Crystal record: Mg2PtSn (Cmc21)

The starting structure is a guess, made by putting other elements into another crystal's structure, and relaxing or resizing it with learned potentials.

The geometry is from r2SCAN (VASP, 450 eV cutoff) under symmetry constraints. Values from the machine-learned potential MACE-MPA-0 follow a separate relaxation.

Computing times, on virtual CPUs of a shared Intel Xeon server
Method | k-points | One run
r2SCAN (VASP) | 10×10×5 | not given
r2SCAN (GPAW) | 10×10×5 | 6.8 min on 8 CPUs
TM (VASP) | 10×10×5 | not given
MACE-MPA-0 | n/a | under 1 s on 1 CPU
One run is the wall time to compute the 8-atom cell from scratch, at fixed geometry with those k-points, plus any analysis of its bands, orbitals and charges, which differs between methods.

The density of states is a broadened average over interpolated bands, and can be 20% or more from the value at the Fermi level itself.

The crystal is orthorhombic (Cmc21). Its primitive cell in JSON:
{"lattice_angstrom": [[2.1152, -4.6615, 0.0], [2.1152, 4.6615, 0.0], [0.0, 0.0, 8.0949]], "species": ["Mg", "Mg", "Mg", "Mg", "Sn", "Sn", "Pt", "Pt"], "fractional": [[0.9399, 0.0601, 0.9979], [0.0601, 0.9399, 0.4979], [0.6523, 0.3477, 0.1977], [0.3477, 0.6523, 0.6977], [0.643, 0.357, 0.8137], [0.357, 0.643, 0.3137], [0.7681, 0.2319, 0.5101], [0.2319, 0.7681, 0.0101]]}

Method | Formation energy (eV/atom) | Volume per atom (Å³) | Bulk modulus (GPa) | Density of states at E_F (states/eV per atom)
r2SCAN | −0.622 | 19.95 | n/a | 0.31
MACE-MPA-0 | −0.582 | 20.41 | 68 | n/a

It has no band gap in r2SCAN.

At 0 K, MACE-MPA-0 finds no imaginary vibration in a supercell of 64 atoms.